Relaxed crystal structures

IrSBr (Pmmn), relaxed in r2SCAN+rVV10:
{"group": "Pmmn", "origin": 2, "cell": {"a": 3.589, "b": 4.602, "c": 7.973}, "sites": [["Ir", "2a", 0.25, 0.25, 0.1273], ["S", "2b", 0.25, 0.75, 0.0603], ["Br", "2b", 0.25, 0.75, 0.6467]]}

BiIrS (P213), relaxed in r2SCAN+rVV10:
{"group": "P2_13", "cell": {"a": 6.161}, "sites": [["Ir", "4a", 0.9778, 0.9778, 0.9778], ["Bi", "4a", 0.6292, 0.6292, 0.6292], ["S", "4a", 0.3825, 0.3825, 0.3825]]}

NbS2Br2 (C2/m), relaxed in r2SCAN+rVV10:
{"group": "C2/m", "cell": {"a": 6.593, "b": 11.357, "c": 6.919, "beta": 110.16}, "sites": [["Nb", "4g", 0, 0.1256, 0], ["S", "4i", 0.1419, 0, 0.3131], ["S", "4i", 0.3261, 0, 0.1337], ["Br", "8j", 0.7698, 0.2036, 0.2365]]}

CoIrS3 (Pna21), relaxed in r2SCAN+rVV10:
{"group": "Pna2_1", "cell": {"a": 5.993, "b": 5.862, "c": 8.314}, "sites": [["Ir", "4a", 0.0298, 0.0002, 0.108], ["Co", "4a", 0.4657, 0.0025, 0.8945], ["S", "4a", 0.4006, 0.13, 0.1548], ["S", "4a", 0.1124, 0.1509, 0.8506], ["S", "4a", 0.2415, 0.7013, -0.0076]]}

MoSBr (P-1), relaxed in r2SCAN+rVV10:
{"group": "P-1", "cell": {"a": 6.561, "b": 6.952, "c": 7.131, "alpha": 62.38, "beta": 77.09, "gamma": 61.22}, "sites": [["Mo", "2i", 0.8067, 0.1902, 0.0064], ["Mo", "2i", 0.2597, 0.1734, 0.0072], ["S", "2i", 0.0915, 0.928, 0.2735], ["S", "2i", 0.581, -0.0211, 0.2476], ["Br", "2i", 0.0833, 0.4595, 0.2379], ["Br", "2i", 0.5879, 0.4801, 0.2225]]}
